Relaxed structures from a DFT study of CO adsorbed on Ru(0001) precovered with 7.9 O per nm²

They can include metastable forms and reference structures, such as a clean host or a free molecule. Learned potentials proposed many of the starting structures, and made any amorphous part.

A slab (CO9Ru64), relaxed in rev-vdW-DF2 with the first 32 atoms held:
74
Lattice="10.8425 0 0 -5.4212 9.3898 0 0 0 22.5" pbc="T T F"
Ru 0 1.565 6
Ru 2.711 1.565 6
Ru 5.421 1.565 6
Ru 8.132 1.565 6
Ru -1.355 3.912 6
Ru 1.355 3.912 6
Ru 4.066 3.912 6
Ru 6.777 3.912 6
Ru -2.711 6.26 6
Ru 0 6.26 6
Ru 2.711 6.26 6
Ru 5.421 6.26 6
Ru -4.066 8.607 6
Ru -1.355 8.607 6
Ru 1.355 8.607 6
Ru 4.066 8.607 6
Ru 1.355 0.783 8.138
Ru 4.066 0.783 8.138
Ru 6.777 0.783 8.138
Ru 9.487 0.783 8.138
Ru 0 3.13 8.138
Ru 2.711 3.13 8.138
Ru 5.421 3.13 8.138
Ru 8.132 3.13 8.138
Ru -1.355 5.477 8.138
Ru 1.355 5.477 8.138
Ru 4.066 5.477 8.138
Ru 6.777 5.477 8.138
Ru -2.711 7.825 8.138
Ru 0 7.825 8.138
Ru 2.711 7.825 8.138
Ru 5.421 7.825 8.138
Ru 6.783 3.903 10.248
Ru 0.01 1.576 10.318
Ru 2.714 1.576 10.252
Ru 5.41 1.573 10.291
Ru 8.133 1.587 10.297
Ru -1.36 3.894 10.254
Ru 1.366 3.907 10.254
Ru 4.062 3.887 10.271
Ru -2.727 6.266 10.3
Ru 0.01 6.274 10.297
Ru 2.69 6.288 10.258
Ru 5.433 6.285 10.269
Ru -4.069 8.595 10.261
Ru -1.348 8.594 10.265
Ru 1.359 8.592 10.257
Ru 4.07 8.592 10.253
Ru 4.076 0.84 12.441
Ru 6.766 0.823 12.363
Ru 9.496 0.839 12.372
Ru -0.039 3.115 12.432
Ru 2.756 3.124 12.421
Ru 5.392 3.107 12.37
Ru 8.135 3.076 12.443
Ru -1.361 5.531 12.37
Ru 1.376 5.519 12.355
Ru 4.052 5.491 12.384
Ru 6.743 5.513 12.365
Ru -2.717 7.757 12.445
Ru 0.009 7.776 12.432
Ru 2.689 7.805 12.419
Ru 5.442 7.801 12.414
Ru 1.355 0.806 12.45
O 6.703 3.933 13.596
O -1.378 4.003 13.636
O 1.366 3.991 13.597
O -1.334 8.573 13.632
O 1.353 8.681 13.626
O 4.066 8.673 13.594
O 2.726 1.604 13.703
O -4.073 8.566 13.661
C 4.037 5.522 14.295
O 4.023 5.547 15.445

A slab (CO9Ru64), relaxed in rev-vdW-DF2 with the first 32 atoms held:
74
Lattice="10.8425 0 0 -5.4212 9.3898 0 0 0 22.5" pbc="T T F"
Ru 0 1.565 6
Ru 2.711 1.565 6
Ru 5.421 1.565 6
Ru 8.132 1.565 6
Ru -1.355 3.912 6
Ru 1.355 3.912 6
Ru 4.066 3.912 6
Ru 6.777 3.912 6
Ru -2.711 6.26 6
Ru 0 6.26 6
Ru 2.711 6.26 6
Ru 5.421 6.26 6
Ru -4.066 8.607 6
Ru -1.355 8.607 6
Ru 1.355 8.607 6
Ru 4.066 8.607 6
Ru 1.355 0.783 8.138
Ru 4.066 0.783 8.138
Ru 6.777 0.783 8.138
Ru 9.487 0.783 8.138
Ru 0 3.13 8.138
Ru 2.711 3.13 8.138
Ru 5.421 3.13 8.138
Ru 8.132 3.13 8.138
Ru -1.355 5.477 8.138
Ru 1.355 5.477 8.138
Ru 4.066 5.477 8.138
Ru 6.777 5.477 8.138
Ru -2.711 7.825 8.138
Ru 0 7.825 8.138
Ru 2.711 7.825 8.138
Ru 5.421 7.825 8.138
Ru -1.349 8.598 10.249
Ru 1.355 8.595 10.244
Ru -0.003 1.589 10.293
Ru 2.717 1.588 10.291
Ru 5.419 1.587 10.311
Ru 8.118 1.591 10.293
Ru -1.349 3.897 10.258
Ru 1.355 3.896 10.26
Ru 4.065 3.903 10.253
Ru 6.783 3.903 10.253
Ru -2.715 6.283 10.286
Ru -0.005 6.274 10.291
Ru 2.707 6.282 10.284
Ru 5.417 6.292 10.277
Ru -4.064 8.595 10.256
Ru 4.07 8.595 10.255
Ru 1.362 0.837 12.365
Ru 4.056 0.806 12.44
Ru 6.782 0.808 12.445
Ru 9.476 0.837 12.365
Ru 0.002 3.079 12.439
Ru 2.715 3.099 12.44
Ru 8.137 3.099 12.442
Ru -1.36 5.525 12.361
Ru 1.354 5.525 12.361
Ru 4.062 5.535 12.353
Ru 6.775 5.536 12.354
Ru -2.704 7.78 12.432
Ru 0.004 7.768 12.439
Ru 2.712 7.78 12.431
Ru 5.424 7.785 12.432
Ru 5.422 3.135 12.483
O -1.345 3.979 13.613
O 1.354 3.976 13.609
O 4.036 4.05 13.635
O 6.812 4.051 13.632
O -4.065 8.681 13.606
O 4.073 8.681 13.607
O -1.371 8.57 13.65
O 1.382 8.564 13.652
C 5.445 1.577 13.914
O 5.421 1.555 15.093

A slab (CO9Ru64), relaxed in rev-vdW-DF2 with the first 32 atoms held:
74
Lattice="10.8425 0 0 -5.4212 9.3898 0 0 0 22.5" pbc="T T F"
Ru 0 1.565 6
Ru 2.711 1.565 6
Ru 5.421 1.565 6
Ru 8.132 1.565 6
Ru -1.355 3.912 6
Ru 1.355 3.912 6
Ru 4.066 3.912 6
Ru 6.777 3.912 6
Ru -2.711 6.26 6
Ru 0 6.26 6
Ru 2.711 6.26 6
Ru 5.421 6.26 6
Ru -4.066 8.607 6
Ru -1.355 8.607 6
Ru 1.355 8.607 6
Ru 4.066 8.607 6
Ru 1.355 0.783 8.138
Ru 4.066 0.783 8.138
Ru 6.777 0.783 8.138
Ru 9.487 0.783 8.138
Ru 0 3.13 8.138
Ru 2.711 3.13 8.138
Ru 5.421 3.13 8.138
Ru 8.132 3.13 8.138
Ru -1.355 5.477 8.138
Ru 1.355 5.477 8.138
Ru 4.066 5.477 8.138
Ru 6.777 5.477 8.138
Ru -2.711 7.825 8.138
Ru 0 7.825 8.138
Ru 2.711 7.825 8.138
Ru 5.421 7.825 8.138
Ru 0 1.559 10.247
Ru 8.139 1.535 10.264
Ru 2.719 1.551 10.266
Ru 5.419 1.565 10.261
Ru -1.34 3.926 10.271
Ru 1.344 3.927 10.297
Ru 4.079 3.934 10.287
Ru 6.755 3.936 10.265
Ru -2.712 6.248 10.256
Ru 0.005 6.245 10.259
Ru 2.713 6.242 10.254
Ru 5.422 6.248 10.256
Ru -4.057 8.621 10.316
Ru -1.359 8.621 10.265
Ru 1.348 8.616 10.304
Ru 4.063 8.623 10.289
Ru 9.415 0.727 12.388
Ru 1.343 0.762 12.427
Ru 6.873 0.753 12.394
Ru 8.129 3.143 12.387
Ru -0.022 3.169 12.364
Ru 2.712 3.188 12.359
Ru 5.445 3.177 12.358
Ru -1.337 5.432 12.419
Ru 1.357 5.43 12.428
Ru 4.07 5.436 12.437
Ru 6.76 5.451 12.409
Ru -0.005 7.847 12.435
Ru -2.713 7.863 12.434
Ru 2.699 7.916 12.389
Ru 5.436 7.867 12.369
Ru 4.057 0.782 12.471
O -0.092 1.579 13.581
O 5.548 1.631 13.584
O 2.668 1.7 13.634
O -2.726 6.223 13.617
O 0.029 6.215 13.65
O 2.715 6.336 13.601
O 5.416 6.329 13.621
O -1.353 8.608 13.702
C 8.18 3.152 14.297
O 8.212 3.165 15.447

A slab (CO9Ru64), relaxed in rev-vdW-DF2 with the first 32 atoms held:
74
Lattice="10.8425 0 0 -5.4212 9.3898 0 0 0 22.5" pbc="T T F"
Ru 0 1.565 6
Ru 2.711 1.565 6
Ru 5.421 1.565 6
Ru 8.132 1.565 6
Ru -1.355 3.912 6
Ru 1.355 3.912 6
Ru 4.066 3.912 6
Ru 6.777 3.912 6
Ru -2.711 6.26 6
Ru 0 6.26 6
Ru 2.711 6.26 6
Ru 5.421 6.26 6
Ru -4.066 8.607 6
Ru -1.355 8.607 6
Ru 1.355 8.607 6
Ru 4.066 8.607 6
Ru 1.355 0.783 8.138
Ru 4.066 0.783 8.138
Ru 6.777 0.783 8.138
Ru 9.487 0.783 8.138
Ru 0 3.13 8.138
Ru 2.711 3.13 8.138
Ru 5.421 3.13 8.138
Ru 8.132 3.13 8.138
Ru -1.355 5.477 8.138
Ru 1.355 5.477 8.138
Ru 4.066 5.477 8.138
Ru 6.777 5.477 8.138
Ru -2.711 7.825 8.138
Ru 0 7.825 8.138
Ru 2.711 7.825 8.138
Ru 5.421 7.825 8.138
Ru 2.72 1.583 10.241
Ru 4.067 8.592 10.247
Ru -0.004 1.577 10.283
Ru 5.404 1.572 10.29
Ru 8.141 1.569 10.298
Ru -1.359 3.905 10.253
Ru 1.368 3.914 10.253
Ru 4.063 3.885 10.267
Ru 6.774 3.909 10.254
Ru -2.728 6.255 10.255
Ru -0.002 6.263 10.326
Ru 2.689 6.285 10.268
Ru 5.443 6.273 10.27
Ru -4.061 8.593 10.289
Ru -1.349 8.606 10.262
Ru 1.37 8.589 10.254
Ru 1.347 0.784 12.354
Ru 4.055 0.838 12.42
Ru 6.767 0.816 12.363
Ru 9.537 0.831 12.368
Ru 8.14 3.048 12.448
Ru -0.053 3.12 12.412
Ru 2.753 3.124 12.421
Ru 5.4 3.102 12.365
Ru 1.364 5.523 12.373
Ru 4.064 5.481 12.378
Ru 6.736 5.523 12.444
Ru -2.758 7.788 12.411
Ru 0.046 7.797 12.429
Ru 2.686 7.8 12.434
Ru 5.474 7.828 12.369
Ru -1.362 5.494 12.46
O 6.689 3.847 13.622
O 1.37 3.985 13.592
O -1.353 8.608 13.592
O 4.156 8.648 13.583
O 2.63 1.535 13.661
O -1.36 3.874 13.683
O -2.748 6.277 13.703
O 1.374 8.707 13.656
C 4.079 5.5 14.29
O 4.089 5.511 15.44

A slab (CO9Ru64), relaxed in rev-vdW-DF2 with the first 32 atoms held:
74
Lattice="10.8425 0 0 -5.4212 9.3898 0 0 0 22.5" pbc="T T F"
Ru 0 1.565 6
Ru 2.711 1.565 6
Ru 5.421 1.565 6
Ru 8.132 1.565 6
Ru -1.355 3.912 6
Ru 1.355 3.912 6
Ru 4.066 3.912 6
Ru 6.777 3.912 6
Ru -2.711 6.26 6
Ru 0 6.26 6
Ru 2.711 6.26 6
Ru 5.421 6.26 6
Ru -4.066 8.607 6
Ru -1.355 8.607 6
Ru 1.355 8.607 6
Ru 4.066 8.607 6
Ru 1.355 0.783 8.138
Ru 4.066 0.783 8.138
Ru 6.777 0.783 8.138
Ru 9.487 0.783 8.138
Ru 0 3.13 8.138
Ru 2.711 3.13 8.138
Ru 5.421 3.13 8.138
Ru 8.132 3.13 8.138
Ru -1.355 5.477 8.138
Ru 1.355 5.477 8.138
Ru 4.066 5.477 8.138
Ru 6.777 5.477 8.138
Ru -2.711 7.825 8.138
Ru 0 7.825 8.138
Ru 2.711 7.825 8.138
Ru 5.421 7.825 8.138
Ru 4.061 3.91 10.236
Ru 1.358 8.58 10.228
Ru 0.005 1.59 10.289
Ru 2.708 1.598 10.279
Ru 5.427 1.583 10.286
Ru 8.12 1.564 10.27
Ru -1.334 3.909 10.258
Ru 1.355 3.895 10.261
Ru 6.767 3.896 10.277
Ru -2.704 6.278 10.252
Ru -0.026 6.272 10.324
Ru 2.72 6.271 10.304
Ru 5.404 6.275 10.273
Ru -4.054 8.599 10.267
Ru -1.351 8.591 10.267
Ru 4.063 8.593 10.25
Ru 4.046 0.802 12.349
Ru 6.766 5.512 12.337
Ru 1.359 0.846 12.358
Ru 6.781 0.845 12.446
Ru 9.5 0.821 12.353
Ru 0.024 3.072 12.437
Ru 5.487 3.131 12.428
Ru 8.104 3.085 12.377
Ru -1.383 5.491 12.434
Ru 1.348 5.531 12.381
Ru 4.113 5.512 12.374
Ru 0.025 7.811 12.447
Ru 2.713 7.785 12.443
Ru 5.375 7.805 12.422
Ru 2.719 3.086 12.45
Ru -2.687 7.818 12.478
O -1.388 3.84 13.614
O 1.367 4.008 13.626
O 4.12 3.975 13.62
O -4.103 8.706 13.595
O -1.316 8.716 13.649
O 4.06 8.688 13.629
O -2.8 6.187 13.68
O 1.378 8.6 13.657
C 6.553 2.169 13.988
O 6.608 2.242 15.16
